Relaxed structures from a DFT study of F on O's site in amorphous In-Ga-Zn oxide (In:Ga:Zn = 1:3:2)

They can include metastable forms and reference structures, such as a clean host or a free molecule. Learned potentials proposed many of the starting structures, and made any amorphous part.

A periodic cell (FGa36In12O95Zn24, charge +1), relaxed in r2SCAN:
168
Lattice="12.9295 0 0 0 12.9295 0 0 0 12.9295" pbc="T T T"
O 10.405 4.727 0.035
Ga 1.159 7.824 0.06
O 1.78 11.474 0.159
O 6.773 1.985 0.484
Ga 3.826 1.992 0.632
O 2.029 2.1 0.571
O 0.24 6.361 0.708
O 5.554 7.684 0.691
In 8.593 3.337 0.849
O 5.847 5.205 0.81
O 4.68 10.52 0.781
In 11.068 6.478 0.873
O 4.224 0.217 0.962
Ga 7.203 6.528 1.206
F 3.267 5.727 1.31
Ga 10.979 9.908 1.47
O 1.553 8.771 1.616
O 7.213 12.213 1.707
O 10.352 12.478 1.689
O 0.284 0.627 1.772
Ga 1.355 10.628 1.754
O 8.299 5.032 2.05
Ga 6.862 1.098 2.081
O 4.259 3.017 2.137
Ga 4.705 4.75 2.137
O 10.751 8.123 2.079
O 9.219 10.053 2.132
O 12.452 10.831 2.12
Ga 1.292 2.068 2.265
Zn 0.5 5.375 2.345
O 8.444 1.944 2.5
In 4.982 11.729 2.524
Ga 8.847 11.769 2.511
O 7.407 7.707 2.619
Ga 11.929 12.688 2.703
O 0.484 3.561 2.836
O 11.282 5.42 2.847
O 2.688 11.411 2.845
Ga 9.076 8.392 3.097
Ga 2.145 8.033 3.253
O 5.641 0.765 3.459
Ga 9.367 5.078 3.537
Zn 5.643 7.697 3.509
O 3.903 8.395 3.477
O 5.129 5.699 3.576
O 2.302 1.396 3.734
O 11.2 1.253 3.776
O 1.405 6.42 3.785
Zn 4.084 2.069 3.868
Zn 11.828 3.32 3.865
Ga 9.378 1.518 4.052
Ga 1.878 12.547 4.058
O 9.497 6.818 4.243
O 5.452 10.706 4.241
O 9.031 12.465 4.181
O 0.045 12.422 4.345
O 9.929 3.533 4.414
O 1.573 9.374 4.385
Zn 11.506 6.562 4.463
O 8.947 9.417 4.696
In 3.588 9.959 4.945
Zn 6.985 9.875 5.143
In 5.837 4.692 5.175
O 7.887 4.928 5.219
Zn 6.272 1.203 5.348
O 6.442 7.974 5.323
O 8.1 1.788 5.39
O 5.001 2.82 5.395
Ga 12.118 0.728 5.513
O 12.505 5.28 5.637
Ga 1.379 5.759 5.556
Zn 8.022 6.9 5.571
O 2.776 11.934 5.559
O 12.437 2.615 5.685
O 11.646 8.037 5.778
Zn 0.401 9.018 5.771
Ga 9.425 11.74 5.871
Ga 8.517 3.404 6.145
O 2.354 4.322 6.114
Ga 10.01 8.855 6.106
O 10.553 0.218 6.348
O 7.705 11.223 6.377
O 3.814 8.906 6.699
In 1.331 2.559 6.794
Ga 11.653 3.97 6.834
O 1.208 7.219 6.784
O 10.462 10.479 6.789
O 0.564 0.538 6.874
O 5.168 5.596 6.877
Zn 5.214 7.631 6.858
Ga 1.542 11.899 6.95
O 8.999 7.678 7.08
O 0.525 10.393 7.12
O 5.921 0.556 7.161
Zn 3.973 3.908 7.188
O 9.994 3.05 7.254
O 10.754 5.446 7.558
Zn 4.028 0.446 7.695
O 7.339 3.542 7.652
In 12.232 6.828 7.661
O 3.089 2.171 7.811
Ga 7.029 12.097 7.809
Zn 9.939 1.22 7.868
Zn 2.484 8.254 7.898
O 0.033 3.541 8.164
O 2.769 12.046 8.308
Zn 6.394 5.16 8.428
O 6.312 7.714 8.442
In 11.834 10.454 8.44
Zn 6.375 2.09 8.569
Zn 9.433 4.512 8.582
O 8.511 12.89 8.558
Ga 8.138 7.57 8.671
O 11.81 8.417 8.941
O 6.049 11.123 9.037
O 4.814 4.063 9.066
O 8.131 5.811 9.343
O 3.334 6.992 9.276
O 2.301 9.398 9.539
O 4.781 0.928 9.557
O 10.726 0.955 9.628
O 12.846 6.07 9.723
Zn 6.322 9.253 9.676
Ga 0.423 4.312 9.811
Ga 2.085 11.214 9.816
O 0.266 11.537 9.847
Ga 3.67 5.317 9.865
O 8.264 8.809 9.991
O 10.549 10.908 9.985
Ga 9.55 12.42 10.038
In 3.184 2.229 10.075
O 2.252 4.136 10.067
In 12.688 0.852 10.238
Ga 5.066 12.137 10.19
O 7.142 1.92 10.323
O 10.003 3.97 10.356
Ga 12.164 7.6 10.58
Ga 3.354 8.335 10.573
O 1.733 0.916 10.768
Zn 8.787 2.508 10.891
O 12.677 3.066 11.031
O 3.515 11.541 10.983
O 5.002 9.011 11.075
In 9.024 5.67 11.35
O 4.624 5.539 11.419
O 10.624 7.18 11.55
Zn 12.008 10.906 11.457
Ga 6.144 1.406 11.749
O 0.206 8.675 11.695
O 8.918 12.675 11.724
Ga 11.123 3.484 11.809
O 5.91 12.525 11.78
O 4.575 2.514 11.911
In 9.131 8.882 11.862
O 7.757 4.101 11.973
Zn 5.866 4.192 11.984
O 12.168 12.833 12.061
O 2.84 7.572 12.209
O 9.973 2.195 12.539
O 7.406 9.892 12.532
O 10.728 9.994 12.61
Zn 7.511 11.774 12.634
Zn 10.438 0.296 12.841
Zn 1.016 0.416 12.831
O 8.364 7.041 12.8
Ga 5.713 9.299 12.786
Ga 3.592 11.725 12.824
Ga 4.311 6.605 12.854

A periodic cell (FGa36In12O95Zn24, charge +1), relaxed in HSE06:
168
Lattice="12.9295 0 0 0 12.9295 0 0 0 12.9295" pbc="T T T"
O 10.404 4.745 0.031
Ga 1.174 7.806 0.075
O 1.785 11.474 0.161
O 6.767 1.983 0.486
Ga 3.818 1.984 0.631
O 2.026 2.079 0.575
O 0.267 6.34 0.722
O 5.55 7.691 0.697
O 5.846 5.213 0.827
O 4.69 10.531 0.781
In 8.577 3.337 0.855
In 11.112 6.464 0.869
O 4.227 0.213 0.957
Ga 7.205 6.53 1.198
F 3.276 5.734 1.326
Ga 10.974 9.9 1.447
O 1.554 8.763 1.627
Ga 1.35 10.619 1.744
O 7.234 12.209 1.703
O 10.355 12.489 1.69
O 0.269 0.624 1.769
O 8.315 5.035 2.034
O 10.721 8.113 2.024
Ga 6.866 1.082 2.073
O 4.25 3.021 2.123
Ga 4.706 4.747 2.146
O 12.446 10.818 2.101
O 9.242 10.061 2.153
Ga 1.289 2.049 2.264
Zn 0.52 5.361 2.369
O 8.439 1.94 2.491
In 4.97 11.723 2.525
Ga 8.86 11.774 2.516
O 7.415 7.701 2.607
Ga 11.928 12.68 2.702
O 0.484 3.54 2.83
O 11.297 5.437 2.837
O 2.677 11.405 2.831
Ga 9.079 8.386 3.085
Ga 2.152 8.031 3.261
O 5.644 0.748 3.444
Ga 9.404 5.079 3.502
Zn 5.646 7.673 3.518
O 3.906 8.386 3.485
O 5.144 5.672 3.589
O 2.308 1.371 3.716
O 11.203 1.242 3.786
Zn 4.089 2.055 3.843
O 1.426 6.416 3.798
Zn 11.844 3.307 3.882
Ga 9.384 1.532 4.039
Ga 1.877 12.53 4.054
O 9.504 6.805 4.228
O 5.44 10.701 4.234
O 9.044 12.465 4.185
O 0.043 12.414 4.333
O 9.933 3.534 4.378
O 1.583 9.36 4.398
Zn 11.501 6.555 4.485
O 8.947 9.389 4.693
In 3.595 9.939 4.952
Zn 6.99 9.878 5.138
In 5.843 4.672 5.186
O 7.881 4.92 5.238
Zn 6.281 1.212 5.344
O 6.451 7.973 5.318
O 8.114 1.793 5.38
O 5.009 2.81 5.364
Ga 12.126 0.719 5.508
O 2.768 11.902 5.548
O 12.508 5.249 5.596
Ga 1.37 5.755 5.563
Zn 8.034 6.895 5.559
O 12.436 2.602 5.703
O 11.645 8.035 5.795
Zn 0.391 9.03 5.77
Ga 9.437 11.747 5.873
O 2.337 4.32 6.13
Ga 10.005 8.851 6.109
Ga 8.503 3.403 6.152
O 10.572 0.21 6.36
O 7.722 11.221 6.381
O 3.809 8.879 6.69
O 0.594 0.538 6.84
In 1.327 2.559 6.809
Ga 11.67 3.983 6.827
O 1.198 7.203 6.8
O 10.465 10.475 6.78
O 5.182 5.585 6.875
Zn 5.234 7.626 6.855
Ga 1.547 11.892 6.944
O 8.997 7.675 7.082
O 0.51 10.406 7.119
O 5.917 0.533 7.151
O 9.99 3.091 7.249
Zn 3.95 3.938 7.211
O 7.305 3.497 7.633
O 10.805 5.469 7.555
Zn 4.021 0.455 7.7
In 12.249 6.858 7.695
O 3.082 2.179 7.816
Ga 7.034 12.091 7.804
Zn 9.953 1.245 7.851
Zn 2.499 8.24 7.911
O 0.039 3.552 8.164
O 2.767 12.039 8.302
Zn 6.399 5.105 8.427
O 6.316 7.758 8.439
In 11.831 10.457 8.437
O 8.494 -0.001 8.552
Zn 6.404 2.03 8.564
Zn 9.491 4.561 8.591
Ga 8.126 7.572 8.668
O 11.824 8.432 8.969
O 6.057 11.141 9.045
O 4.783 4.09 9.078
O 8.131 5.809 9.328
O 3.326 6.996 9.308
O 2.309 9.404 9.549
O 4.771 0.93 9.556
O 10.744 0.966 9.604
O 12.835 6.071 9.738
Zn 6.335 9.27 9.689
Ga 0.42 4.316 9.816
Ga 2.08 11.216 9.812
O 0.264 11.544 9.844
Ga 3.655 5.326 9.899
O 10.543 10.949 9.947
O 8.277 8.801 9.992
Ga 9.548 12.457 10.019
In 3.18 2.238 10.066
O 2.244 4.138 10.081
In 12.683 0.861 10.241
Ga 5.059 12.144 10.191
O 7.123 1.935 10.34
O 9.983 3.985 10.368
Ga 12.155 7.595 10.603
Ga 3.357 8.348 10.587
O 1.719 0.948 10.742
Zn 8.756 2.542 10.916
O 12.652 3.082 11.027
O 3.507 11.559 10.983
O 5.002 9.025 11.085
O 4.609 5.536 11.447
In 9.01 5.672 11.356
Zn 11.957 10.947 11.437
O 10.609 7.173 11.56
O 0.204 8.635 11.724
O 8.925 12.685 11.709
Ga 6.131 1.405 11.756
Ga 11.109 3.498 11.813
O 5.913 12.528 11.771
O 4.567 2.507 11.916
In 9.114 8.864 11.867
O 7.748 4.109 11.99
Zn 5.851 4.19 12.01
O 12.155 12.857 12.052
O 2.852 7.584 12.223
O 9.957 2.22 12.548
O 7.407 9.893 12.528
O 10.706 9.992 12.589
Zn 7.518 11.776 12.62
O 8.3 7.043 12.748
Zn 10.425 0.32 12.846
Zn 1.005 0.407 12.835
Ga 5.717 9.301 12.793
Ga 3.592 11.723 12.825
Ga 4.312 6.614 12.869

A periodic cell (FGa36In12O95Zn24, charge -1), relaxed in r2SCAN:
168
Lattice="12.9295 0 0 0 12.9295 0 0 0 12.9295" pbc="T T T"
O 1.775 11.451 0.104
Ga 4.076 6.416 0.168
Ga 1.074 7.665 0.207
O 6.892 1.86 0.339
Ga 3.942 1.976 0.594
O 2.139 2.08 0.556
O 5.557 7.563 0.562
O 4.676 10.454 0.756
O 4.277 0.167 0.897
In 8.27 3.486 0.911
O 6.447 4.926 1.02
Ga 7.219 6.655 1.04
O 0.393 6.217 1.083
In 11.19 6.085 1.37
Ga 11.015 9.753 1.392
O 10.319 12.61 1.643
O 0.369 0.534 1.734
O 1.497 8.785 1.666
Ga 1.318 10.651 1.713
O 7.224 12.215 1.688
Ga 4.582 4.823 1.906
O 9.071 5.164 1.88
Ga 6.77 1.114 2.024
O 4.757 2.923 1.955
O 12.403 10.82 2.049
O 10.777 8.011 2.084
O 9.314 10.038 2.132
Ga 1.304 2.047 2.202
Ga 8.88 11.759 2.44
Zn 1.082 5.159 2.541
In 4.981 11.699 2.49
O 8.258 2.066 2.567
O 0.256 3.443 2.556
O 7.454 7.696 2.553
Ga 11.916 12.703 2.636
O 2.668 11.419 2.802
F 2.864 4.318 2.899
Ga 9.114 8.362 3.091
O 11.375 5.266 3.29
Ga 2.106 8.098 3.312
O 5.587 0.706 3.424
O 5.241 5.712 3.376
Zn 5.64 7.657 3.432
O 3.887 8.396 3.515
O 11.157 1.262 3.735
O 2.328 1.438 3.674
Zn 4.09 2.219 3.683
Ga 9.384 5.065 3.691
Zn 11.781 3.302 3.831
Ga 9.306 1.506 4.022
O 1.377 6.518 3.958
Ga 1.892 12.588 4.007
O 9.03 12.452 4.125
O 5.444 10.701 4.225
O 9.515 6.851 4.317
O 0.049 12.474 4.287
O 9.836 3.444 4.511
O 1.575 9.44 4.456
Zn 11.588 6.57 4.657
O 8.955 9.438 4.676
In 5.779 4.705 5.005
In 3.599 9.984 4.976
O 7.858 4.93 5.123
Zn 6.993 9.876 5.093
Zn 6.208 1.206 5.274
O 4.976 2.833 5.314
O 6.429 7.987 5.26
O 8.059 1.711 5.429
Ga 12.105 0.775 5.454
O 2.781 11.986 5.53
O 12.424 2.683 5.649
Zn 7.988 6.9 5.587
Ga 1.47 5.862 5.707
O 11.654 8.089 5.844
Ga 9.416 11.74 5.825
O 12.614 5.365 5.928
Zn 0.443 9.039 5.878
Ga 8.509 3.375 6.088
Ga 9.984 8.865 6.111
O 2.38 4.37 6.194
O 10.566 0.206 6.305
O 7.68 11.251 6.318
O 5.156 5.601 6.737
O 0.572 0.61 6.802
In 1.335 2.612 6.777
Zn 5.183 7.62 6.763
O 3.831 8.963 6.758
O 10.416 10.493 6.808
Ga 11.624 3.958 6.904
O 1.26 7.331 6.873
Ga 1.539 11.972 6.915
O 5.897 0.6 7.128
O 8.941 7.724 7.086
O 0.488 10.512 7.114
Zn 4.022 3.923 7.181
O 9.97 3.023 7.255
O 10.669 5.448 7.533
O 7.355 3.624 7.601
Zn 4.019 0.479 7.699
In 12.218 6.803 7.686
Ga 6.984 12.106 7.75
Zn 9.907 1.197 7.818
O 3.087 2.201 7.821
Zn 2.51 8.33 8.006
O 0.009 3.453 8.209
O 2.727 12.084 8.313
Zn 6.361 5.296 8.364
O 6.246 7.617 8.386
Zn 6.445 2.128 8.487
Zn 9.312 4.517 8.538
In 11.81 10.492 8.452
O 8.467 12.877 8.52
Ga 8.11 7.633 8.707
O 12.111 8.492 8.886
O 5.9 11.134 8.889
O 4.832 4.162 9.032
O 8.072 5.861 9.309
O 3.276 7.011 9.376
O 4.796 0.96 9.548
Zn 6.099 9.237 9.521
O 10.721 0.926 9.562
O 12.785 6.023 9.697
O 2.252 9.428 9.653
Ga 0.439 4.3 9.814
O 8.032 9.057 9.828
Ga 2.029 11.261 9.834
Ga 3.707 5.342 9.936
O 0.203 11.585 9.887
O 10.457 10.919 9.974
Ga 9.495 12.47 10.02
In 3.196 2.245 10.09
O 2.271 4.154 10.093
Ga 5.037 12.139 10.138
In 12.664 0.946 10.215
O 7.217 1.93 10.225
O 10.034 3.96 10.268
Ga 12.055 7.569 10.527
O 10.228 7.461 10.649
O 1.72 0.927 10.749
Ga 3.268 8.315 10.704
Zn 8.786 2.614 10.926
O 12.691 3.05 11.024
O 4.916 9.075 11.049
O 3.489 11.609 10.963
In 9.135 5.769 11.259
O 4.647 5.603 11.492
Zn 11.824 11.109 11.473
Ga 6.162 1.42 11.605
In 9.072 8.982 11.639
O 5.961 12.525 11.67
O 8.937 12.765 11.729
Ga 11.15 3.618 11.763
O 4.624 2.532 11.85
O 7.844 4.17 11.856
O 0.005 8.362 11.882
Zn 5.961 4.367 12.028
O 12.114 0.054 12.063
O 2.763 7.529 12.327
O 10.915 5.276 12.462
O 7.391 9.917 12.538
O 8.366 7.148 12.635
O 10.701 9.976 12.552
Zn 7.514 11.809 12.615
O 9.971 2.481 12.667
Ga 5.715 9.229 12.732
Zn 1.053 0.425 12.765
Ga 3.599 11.677 12.803
Zn 10.391 0.558 12.858

A periodic cell (FGa36In12O95Zn24, charge -1), relaxed in HSE06:
168
Lattice="12.9295 0 0 0 12.9295 0 0 0 12.9295" pbc="T T T"
O 1.78 11.448 0.109
Ga 4.074 6.43 0.178
Ga 1.071 7.663 0.206
O 6.877 1.868 0.343
Ga 3.932 1.972 0.594
O 2.132 2.066 0.56
O 5.553 7.575 0.562
O 4.685 10.467 0.755
O 4.273 0.164 0.892
In 8.261 3.489 0.919
O 6.443 4.932 1.036
Ga 7.203 6.659 1.038
O 0.382 6.22 1.077
In 11.189 6.081 1.369
Ga 11.01 9.748 1.383
O 0.356 0.537 1.733
O 1.495 8.778 1.667
Ga 1.315 10.641 1.709
O 7.247 12.209 1.679
O 10.326 12.608 1.651
O 4.727 2.935 1.945
Ga 4.572 4.832 1.922
O 9.074 5.143 1.881
Ga 6.788 1.093 2.014
O 12.401 10.809 2.039
O 10.758 8.004 2.058
O 9.326 10.04 2.144
Ga 1.3 2.038 2.202
Ga 8.891 11.758 2.446
Zn 1.073 5.162 2.535
O 7.456 7.691 2.547
In 4.964 11.702 2.49
O 8.267 2.053 2.554
O 0.267 3.436 2.567
Ga 11.918 12.698 2.637
O 2.659 11.418 2.791
F 2.859 4.346 2.906
Ga 9.111 8.356 3.083
O 11.376 5.268 3.279
Ga 2.103 8.097 3.314
O 5.599 0.695 3.404
O 5.248 5.697 3.395
Zn 5.635 7.641 3.443
O 3.88 8.39 3.516
O 11.159 1.261 3.74
O 2.337 1.418 3.655
Zn 4.098 2.206 3.669
Ga 9.387 5.061 3.684
Zn 11.784 3.302 3.834
Ga 9.312 1.509 4.014
O 1.375 6.521 3.96
Ga 1.89 12.578 4.003
O 9.042 12.45 4.128
O 5.427 10.701 4.213
O 9.519 6.842 4.304
O 0.047 12.474 4.277
O 9.834 3.446 4.5
O 1.579 9.432 4.46
Zn 11.576 6.567 4.66
O 8.949 9.419 4.672
In 5.792 4.69 5.012
In 3.598 9.968 4.974
O 7.861 4.927 5.125
Zn 6.993 9.891 5.086
Zn 6.218 1.212 5.271
O 4.993 2.827 5.287
O 6.434 7.997 5.255
Ga 12.115 0.781 5.445
O 8.069 1.719 5.418
O 2.773 11.96 5.517
Zn 7.996 6.91 5.573
O 12.43 2.687 5.657
Ga 1.457 5.867 5.704
O 11.649 8.092 5.847
Ga 9.425 11.752 5.831
O 12.605 5.371 5.924
Zn 0.435 9.047 5.877
Ga 8.52 3.378 6.081
Ga 9.982 8.87 6.109
O 2.363 4.379 6.202
O 10.584 0.206 6.305
O 7.689 11.262 6.32
O 5.173 5.595 6.727
O 3.826 8.943 6.743
O 0.603 0.619 6.765
In 1.335 2.62 6.786
Zn 5.202 7.622 6.761
O 10.418 10.495 6.801
Ga 11.635 3.967 6.908
O 1.249 7.328 6.877
Ga 1.544 11.973 6.908
O 5.906 0.601 7.136
O 8.941 7.729 7.083
O 0.477 10.527 7.11
O 9.98 3.037 7.245
Zn 3.998 3.967 7.205
O 7.372 3.621 7.598
O 10.693 5.452 7.552
Zn 4.02 0.501 7.713
In 12.222 6.81 7.689
Zn 9.933 1.208 7.81
O 3.082 2.219 7.829
Ga 6.993 12.11 7.754
Zn 2.523 8.31 8.009
O 0.021 3.468 8.204
O 2.728 12.086 8.305
Zn 6.367 5.286 8.367
O 6.255 7.636 8.385
In 11.816 10.486 8.447
Zn 6.487 2.111 8.479
Zn 9.326 4.526 8.542
O 8.47 12.898 8.519
Ga 8.11 7.633 8.701
O 12.09 8.488 8.888
O 5.916 11.148 8.902
O 4.821 4.197 9.035
O 8.077 5.868 9.309
O 3.271 7.008 9.397
O 10.745 0.922 9.547
Zn 6.12 9.245 9.536
O 4.777 0.959 9.56
O 2.267 9.428 9.65
O 12.791 6.025 9.696
Ga 0.439 4.302 9.817
O 8.052 9.043 9.836
Ga 2.034 11.254 9.822
O 10.472 10.94 9.947
O 0.214 11.58 9.88
Ga 3.697 5.343 9.964
Ga 9.509 12.482 10.007
In 3.184 2.243 10.093
O 2.268 4.148 10.106
Ga 5.032 12.143 10.142
In 12.662 0.939 10.232
O 7.2 1.94 10.239
O 10.008 3.961 10.282
Ga 12.052 7.562 10.528
O 1.707 0.946 10.742
O 10.233 7.445 10.682
Ga 3.27 8.319 10.71
Zn 8.761 2.622 10.961
O 12.668 3.057 11.013
O 3.484 11.61 10.962
O 4.917 9.076 11.054
In 9.126 5.764 11.265
O 4.634 5.597 11.514
Zn 11.812 11.104 11.461
Ga 6.145 1.421 11.609
In 9.063 8.954 11.653
O 5.96 12.53 11.666
O 8.947 12.761 11.713
Ga 11.134 3.619 11.763
O 4.61 2.524 11.852
O 7.833 4.18 11.879
O 0.011 8.35 11.875
O 12.109 0.046 12.06
Zn 5.944 4.36 12.064
O 2.762 7.537 12.332
O 10.896 5.263 12.478
O 7.39 9.912 12.526
O 10.688 9.963 12.545
O 8.343 7.137 12.626
Zn 7.519 11.805 12.599
O 9.964 2.481 12.67
Ga 5.715 9.235 12.732
Zn 1.046 0.414 12.773
Ga 3.597 11.675 12.802
Zn 10.386 0.556 12.861
